Relaxed structures from a DFT study of these cases:
- bulk monoclinic (P21/c) ZrO2; clamped to the polar phase's lattice in its (001) plane, twofold axis a along the polar phase's long axis
- bulk bcc Mo; stress-free
- a shorted capacitor of monoclinic (P21/c) ZrO2 (001) between Mo(110) electrodes; 8 cation planes thick, clamped to the polar phase's lattice, twofold axis a along the polar phase's long axis, bcc Mo strained to fit the film, abrupt single-domain model

They can include metastable forms, forms that only their symmetry keeps from distorting, and reference structures, such as a clean host or a free molecule. Many lattices were held, and may come from another functional. Learned potentials proposed many of the starting structures, and made any amorphous part.

A periodic stack of film and electrode (55 Mo, 96 O and 48 Zr atoms), relaxed in r2SCAN+rVV10 with its third lattice vector free:
199
Lattice="5.2694 0 0 0 15.1772 0 2.6029 -2.8052 32.4262" pbc="T T T"
Zr 2.79 7.397 0.031
Zr 2.728 12.477 0.042
Zr 2.847 2.39 0.103
O 1.972 4.133 0.382
O 1.764 9.07 0.443
O 1.526 14.056 0.536
O 3.894 10.965 1.013
O 3.936 0.825 1.083
O 3.96 5.877 1.07
O 1.284 1.328 1.343
O 1.27 6.383 1.357
O 1.217 11.395 1.401
O 3.554 8.209 2.014
O 3.52 13.269 2.018
O 3.473 3.109 2.131
Zr 2.454 4.868 2.374
Zr 2.425 9.905 2.351
Zr 2.413 14.967 2.355
Zr 5.061 2 2.731
Zr 5.065 7.07 2.728
Zr 5.043 12.143 2.742
O 0.815 3.762 2.949
O 0.878 8.772 3.032
O 0.883 13.823 3.088
O 3.924 0.441 3.734
O 3.944 5.516 3.734
O 3.939 10.572 3.712
O 1.385 0.958 3.962
O 1.402 6.011 3.971
O 1.392 11.064 3.986
O 4.495 2.706 4.718
O 4.45 7.793 4.697
O 4.437 12.849 4.715
Zr 5.512 4.47 4.956
Zr 5.512 9.534 4.969
Zr 5.511 14.59 4.981
Zr 2.878 1.6 5.362
Zr 2.875 6.667 5.372
Zr 2.865 11.719 5.374
O 1.856 3.362 5.584
O 1.826 8.407 5.626
O 1.817 13.46 5.649
O 4.012 0.05 6.374
O 4.024 5.111 6.357
O 4.011 10.171 6.361
O 1.286 0.572 6.583
O 1.286 5.619 6.575
O 1.28 10.681 6.593
O 3.467 2.322 7.332
O 3.467 7.379 7.339
O 3.464 12.437 7.35
Zr 2.435 4.074 7.571
Zr 2.43 9.134 7.586
Zr 2.429 14.191 7.591
Zr 5.063 1.204 7.99
Zr 5.071 6.264 7.982
Zr 5.063 11.325 7.992
O 0.833 2.957 8.217
O 0.829 8.02 8.223
O 0.828 13.078 8.239
O 3.919 -0.346 8.995
O 3.92 4.711 8.977
O 3.92 9.773 8.986
O 1.382 0.171 9.207
O 1.384 5.226 9.187
O 1.383 10.287 9.206
O 4.48 6.981 9.944
O 4.468 1.927 9.955
O 4.47 12.045 9.957
Zr 5.51 3.676 10.19
Zr 5.511 8.735 10.199
Zr 5.505 13.795 10.206
Zr 2.873 0.805 10.613
Zr 2.876 5.87 10.59
Zr 2.877 10.925 10.607
O 1.831 2.554 10.849
O 1.839 7.623 10.835
O 1.83 12.675 10.856
O 4.02 -0.74 11.61
O 4.02 4.311 11.593
O 4.028 9.378 11.599
O 1.285 -0.232 11.837
O 1.295 4.83 11.805
O 1.297 9.886 11.837
O 3.495 6.606 12.522
O 3.467 1.53 12.581
O 3.493 11.659 12.553
Zr 2.428 3.28 12.815
Zr 2.441 8.339 12.82
Zr 2.427 13.388 12.824
Zr 5.057 0.406 13.236
Zr 5.061 5.471 13.196
Zr 5.061 10.522 13.231
O 6.104 2.157 13.48
O 6.148 7.203 13.481
O 6.142 12.252 13.513
O 3.901 -1.133 14.218
O 3.921 3.924 14.209
O 3.909 8.995 14.207
O 1.382 4.437 14.443
O 1.354 -0.642 14.472
O 1.36 9.479 14.498
O 4.4 6.243 15.07
O 4.406 11.298 15.148
O 4.448 1.138 15.215
Zr 5.513 2.881 15.447
Zr 5.528 7.903 15.458
Zr 5.51 12.983 15.481
Zr 2.854 0.002 15.829
Zr 2.89 5.084 15.826
Zr 2.881 10.151 15.855
O 1.767 1.719 16.113
O 1.769 6.766 16.192
O 1.735 11.837 16.216
O 4.009 3.541 16.82
O 4.09 8.67 16.79
O 4.042 13.69 16.835
O 6.618 4.033 17.082
O 6.62 -0.999 17.161
O 1.423 9.071 17.203
O 3.843 6.036 17.607
O 3.589 11.004 17.743
O 3.363 0.757 17.811
Zr 2.445 2.486 18.098
Zr 2.584 7.546 18.162
Zr 2.533 12.663 18.183
Zr 5.137 -0.098 18.307
Zr 5.182 9.908 18.34
Zr 5.101 4.738 18.374
O 5.789 1.811 18.659
O 6.58 6.094 18.82
O 6.146 11.636 18.809
O 3.541 3.704 19.426
O 4.04 8.522 19.394
O 3.939 -1.388 19.53
Mo 1.727 6.018 20.85
Mo 5.408 1.602 20.853
Mo 6.249 11.305 20.864
Mo 5.724 -1.031 20.997
Mo 2.941 0.265 20.96
Mo 4.111 7.165 21.025
Mo 2.429 2.945 21.1
Mo 4.643 4.476 21.148
Mo 6.596 8.619 21.113
Mo 3.747 9.962 21.067
Mo 3.326 12.576 21.114
Mo 1.89 -1.801 23.116
Mo 4.279 -0.387 23.11
Mo 6.681 0.951 23.124
Mo 3.806 2.303 23.134
Mo 6.183 3.726 23.125
Mo 2.808 7.843 23.137
Mo 5.199 9.269 23.134
Mo 4.766 12.005 23.14
Mo 3.27 5.1 23.171
Mo 5.67 6.471 23.159
Mo 2.345 10.626 23.206
Mo 5.713 -1.088 25.319
Mo 2.834 0.274 25.338
Mo 5.237 1.644 25.327
Mo 2.343 3.011 25.326
Mo 4.722 4.375 25.336
Mo 7.127 5.789 25.312
Mo 4.27 7.167 25.313
Mo 6.653 8.546 25.315
Mo 3.774 9.928 25.32
Mo 6.192 11.314 25.317
Mo 3.329 12.718 25.317
Mo 5.697 6.482 27.436
Mo 7.146 -1.787 27.522
Mo 4.255 -0.379 27.522
Mo 6.655 0.955 27.539
Mo 6.164 3.724 27.522
Mo 3.276 5.088 27.502
Mo 2.838 7.825 27.504
Mo 5.228 9.25 27.489
Mo 2.357 10.614 27.458
Mo 4.777 12.007 27.456
Mo 3.778 2.291 27.557
Mo 4.725 4.558 29.518
Mo 6.691 8.488 29.534
Mo 3.363 12.587 29.465
Mo 5.621 -1.028 29.592
Mo 7.598 2.955 29.64
Mo 4.277 7.151 29.582
Mo 3.904 9.971 29.585
Mo 5.152 1.728 29.696
Mo 7.05 5.809 29.783
Mo 6.278 11.114 29.761
Mo 2.57 0.187 29.986
O 4.102 -1.378 31.087
O 4.094 3.346 31.074
O 3.935 8.638 31.224
O 6.666 11.056 31.808
O 7.11 5.543 31.863
O 7.392 0.314 32.105
Zr 2.78 -2.693 32.231
Zr 2.79 2.208 32.348
Zr 2.731 7.32 32.294
